Relaxed crystal structures

MoRuAs2 (Pmn21), relaxed in r2SCAN:
{"group": "Pmn2_1", "cell": {"a": 3.202, "b": 6.128, "c": 6.383}, "sites": [["Mo", "2a", 0, 0.7681, 0.2], ["Ru", "2a", 0, 0.268, 0.3132], ["As", "2a", 0, 0.946, 0.5665], ["As", "2a", 0, 0.4496, 0.9432]]}

SrEuCo4As4 (Cmmm), relaxed in r2SCAN:
{"group": "Cmmm", "cell": {"a": 5.633, "b": 11.056, "c": 5.645}, "sites": [["Sr", "2a", 0, 0, 0], ["Eu", "2c", 0.5, 0, 0.5], ["Co", "8m", 0.25, 0.25, 0.2519], ["As", "4i", 0, 0.354, 0], ["As", "4j", 0, 0.1439, 0.5]]}

SrCaCo4As4 (Cmmm), relaxed in r2SCAN:
{"group": "Cmmm", "cell": {"a": 5.64, "b": 10.859, "c": 5.647}, "sites": [["Sr", "2a", 0, 0, 0], ["Ca", "2c", 0.5, 0, 0.5], ["Co", "8m", 0.25, 0.25, 0.2527], ["As", "4i", 0, 0.3549, 0], ["As", "4j", 0, 0.1422, 0.5]]}

LaRuRhAs2 (I-4m2), relaxed in r2SCAN:
{"group": "I-4m2", "cell": {"a": 4.074, "c": 11.643}, "sites": [["La", "2a", 0, 0, 0], ["Ru", "2c", 0, 0.5, 0.25], ["Rh", "2d", 0, 0.5, 0.75], ["As", "4e", 0, 0, 0.3638]]}

CeCoRuAs2 (Cmme), relaxed in r2SCAN:
{"group": "Cmme", "cell": {"a": 5.871, "b": 10.146, "c": 5.851}, "sites": [["Ce", "4g", 0, 0.25, 0.2462], ["Ru", "4a", 0.25, 0, 0], ["Co", "4b", 0.25, 0, 0.5], ["As", "8m", 0, 0.6166, 0.2643]]}

LaCoRuAs2 (Cccm), relaxed in r2SCAN:
{"group": "Cccm", "cell": {"a": 5.685, "b": 11.063, "c": 5.825}, "sites": [["La", "4e", 0.25, 0.25, 0], ["Ru", "4a", 0, 0, 0.25], ["Co", "4b", 0, 0.5, 0.25], ["As", "8l", 0.2356, 0.6099, 0]]}
